Relaxed surfaces of AuTiW2 (P4/nmm)

Miller indices refer to the conventional cell with roughly a = 3.2 Å, c = 13.0 Å. A slab's termination, or an adsorbate's site, needn't be the most stable one. Unless it was free, the lattice is the bulk crystal's, which may come from another functional.

A (110) slab (8 Au, 8 Ti and 16 W atoms), relaxed in RPBE:
32
Lattice="4.5772 0 0 0 12.7652 0 0 0 21.6058" pbc="T T F"
Au 0 1.052 7.191
Au 2.289 11.713 7.191
Ti 2.289 2.595 7.337
Ti 0 10.17 7.337
W 0 4.143 7.499
W 2.289 5.56 7.523
W 0 7.205 7.523
W 2.289 8.622 7.499
Au 2.289 0.89 9.584
Ti 0 2.372 9.61
Ti 2.289 10.393 9.61
Au 0 11.875 9.584
W 2.289 3.979 9.679
W 0 5.554 9.684
W 2.289 7.211 9.684
W 0 8.786 9.679
W 0 3.979 11.927
W 2.289 5.554 11.921
W 0 7.211 11.921
W 2.289 8.786 11.927
Au 0 0.89 12.022
Ti 2.289 2.372 11.996
Ti 0 10.393 11.996
Au 2.289 11.875 12.022
W 2.289 4.143 14.107
W 0 5.56 14.083
W 2.289 7.205 14.083
W 0 8.622 14.107
Ti 0 2.595 14.269
Ti 2.289 10.17 14.269
Au 2.289 1.052 14.414
Au 0 11.713 14.414

A (110) slab with H added as an adsorbate (16 Au, 1 H, 16 Ti and 32 W atoms), relaxed in RPBE with the first 32 atoms held:
65
Lattice="9.1544 0 0 0 12.7652 0 0 0 21.6058" pbc="T T F"
Au 0 1.052 5.941
Au 4.577 1.052 5.941
Au 2.289 11.713 5.941
Au 6.866 11.713 5.941
Ti 2.289 2.595 6.087
Ti 6.866 2.595 6.087
Ti 0 10.17 6.087
Ti 4.577 10.17 6.087
W 0 4.143 6.249
W 4.577 4.143 6.249
W 2.289 8.622 6.249
W 6.866 8.622 6.249
W 2.289 5.56 6.273
W 6.866 5.56 6.273
W 0 7.205 6.273
W 4.577 7.205 6.273
Au 2.289 0.89 8.334
Au 6.866 0.89 8.334
Au 0 11.875 8.334
Au 4.577 11.875 8.334
Ti 0 2.372 8.36
Ti 4.577 2.372 8.36
W 2.289 3.979 8.429
W 6.866 3.979 8.429
W 0 5.554 8.434
W 4.577 5.554 8.434
W 2.289 7.211 8.434
W 6.866 7.211 8.434
W 0 8.786 8.429
W 4.577 8.786 8.429
Ti 2.289 10.393 8.36
Ti 6.866 10.393 8.36
Ti 2.288 2.371 10.75
Ti 6.864 2.371 10.744
W 0.001 3.981 10.679
W 4.576 3.979 10.678
W 2.29 5.552 10.67
W 6.865 5.551 10.672
W 4.577 7.21 10.675
W 9.153 7.214 10.675
W 2.289 8.783 10.687
W 6.867 8.784 10.68
Ti 4.579 10.393 10.746
Au 4.577 0.887 10.764
Au 9.152 0.89 10.765
Ti -0.001 10.392 10.75
Au 2.287 11.882 10.763
Au 6.866 11.875 10.766
W 4.583 5.565 12.833
W 9.142 5.565 12.831
W 6.873 7.208 12.832
W 6.863 4.137 12.855
W 2.292 4.157 12.854
W 2.312 7.199 12.859
W 4.589 8.629 12.854
W 9.137 8.636 12.865
Ti 0.001 2.59 13.011
Ti 4.574 2.572 13.013
Ti 2.305 10.205 13.012
Ti 6.869 10.187 13.021
Au 2.285 1.05 13.158
Au 6.869 1.052 13.155
Au 0 11.725 13.152
Au 4.576 11.728 13.156
H 1.529 8.614 14.016

A (110) slab with H added as an adsorbate (16 Au, 1 H, 16 Ti and 32 W atoms), relaxed in RPBE with the first 32 atoms held:
65
Lattice="9.1544 0 0 0 12.7652 0 0 0 21.6058" pbc="T T F"
Au 0 1.052 5.941
Au 4.577 1.052 5.941
Au 2.289 11.713 5.941
Au 6.866 11.713 5.941
Ti 2.289 2.595 6.087
Ti 6.866 2.595 6.087
Ti 0 10.17 6.087
Ti 4.577 10.17 6.087
W 0 4.143 6.249
W 4.577 4.143 6.249
W 2.289 8.622 6.249
W 6.866 8.622 6.249
W 2.289 5.56 6.273
W 6.866 5.56 6.273
W 0 7.205 6.273
W 4.577 7.205 6.273
Au 2.289 0.89 8.334
Au 6.866 0.89 8.334
Au 0 11.875 8.334
Au 4.577 11.875 8.334
Ti 0 2.372 8.36
Ti 4.577 2.372 8.36
W 2.289 3.979 8.429
W 6.866 3.979 8.429
W 0 5.554 8.434
W 4.577 5.554 8.434
W 2.289 7.211 8.434
W 6.866 7.211 8.434
W 0 8.786 8.429
W 4.577 8.786 8.429
Ti 2.289 10.393 8.36
Ti 6.866 10.393 8.36
Ti 2.282 2.37 10.748
Ti 6.865 2.367 10.747
W 4.576 3.977 10.677
W 9.148 3.979 10.68
W 6.864 5.55 10.675
W 2.292 5.553 10.676
W 4.58 7.214 10.672
W 9.153 7.21 10.679
W 2.287 8.783 10.681
W 6.865 8.79 10.678
Ti 4.574 10.395 10.744
Ti 9.153 10.4 10.744
Au 4.574 0.888 10.763
Au 9.151 0.886 10.769
Au 2.287 11.879 10.766
Au 6.863 11.876 10.767
W 4.569 5.557 12.828
W 2.318 7.205 12.846
W 6.836 7.205 12.828
W 2.299 4.136 12.854
W 6.864 4.139 12.859
W 9.138 5.552 12.854
W 4.571 8.638 12.86
W 9.126 8.618 12.864
Ti 4.573 2.564 13.008
Ti 9.149 2.593 13.014
Ti 2.294 10.188 13.006
Ti 6.872 10.188 13.017
Au 2.278 1.048 13.157
Au 6.865 1.043 13.159
Au 0.006 11.711 13.161
Au 4.577 11.72 13.155
H 0.768 7.165 13.984

A (110) slab with H added as an adsorbate (16 Au, 1 H, 16 Ti and 32 W atoms), relaxed in RPBE with the first 32 atoms held:
65
Lattice="9.1544 0 0 0 12.7652 0 0 0 21.6058" pbc="T T F"
Au 0 1.052 5.941
Au 4.577 1.052 5.941
Au 2.289 11.713 5.941
Au 6.866 11.713 5.941
Ti 2.289 2.595 6.087
Ti 6.866 2.595 6.087
Ti 0 10.17 6.087
Ti 4.577 10.17 6.087
W 0 4.143 6.249
W 4.577 4.143 6.249
W 2.289 8.622 6.249
W 6.866 8.622 6.249
W 2.289 5.56 6.273
W 6.866 5.56 6.273
W 0 7.205 6.273
W 4.577 7.205 6.273
Au 2.289 0.89 8.334
Au 6.866 0.89 8.334
Au 0 11.875 8.334
Au 4.577 11.875 8.334
Ti 0 2.372 8.36
Ti 4.577 2.372 8.36
W 2.289 3.979 8.429
W 6.866 3.979 8.429
W 0 5.554 8.434
W 4.577 5.554 8.434
W 2.289 7.211 8.434
W 6.866 7.211 8.434
W 0 8.786 8.429
W 4.577 8.786 8.429
Ti 2.289 10.393 8.36
Ti 6.866 10.393 8.36
W 2.289 5.577 10.643
Ti 2.289 2.384 10.734
W 0.011 3.984 10.694
W 4.566 3.984 10.694
W 6.866 5.545 10.679
W 0 7.213 10.671
W 4.578 7.213 10.671
W 2.289 8.797 10.682
W 6.866 8.779 10.679
Ti 4.585 10.39 10.745
Ti 9.146 10.39 10.745
Au 2.289 11.867 10.71
Au 4.581 0.898 10.772
Au 9.151 0.898 10.772
Ti 6.866 2.374 10.76
Au 6.866 11.885 10.778
W 4.579 5.56 12.836
W 9.152 5.56 12.836
W 2.289 7.197 12.816
W 6.866 7.196 12.83
W 2.289 4.141 12.89
W 6.866 4.126 12.863
W 0.004 8.62 12.853
W 4.573 8.62 12.853
Ti 2.289 10.216 13.005
Ti 6.866 10.171 13.015
Au 2.289 0.788 13.08
Ti 0.075 2.568 13.053
Ti 4.502 2.568 13.053
Au 6.866 1.094 13.183
Au 4.609 11.701 13.176
Au 9.123 11.701 13.176
H 2.289 2.745 14.143
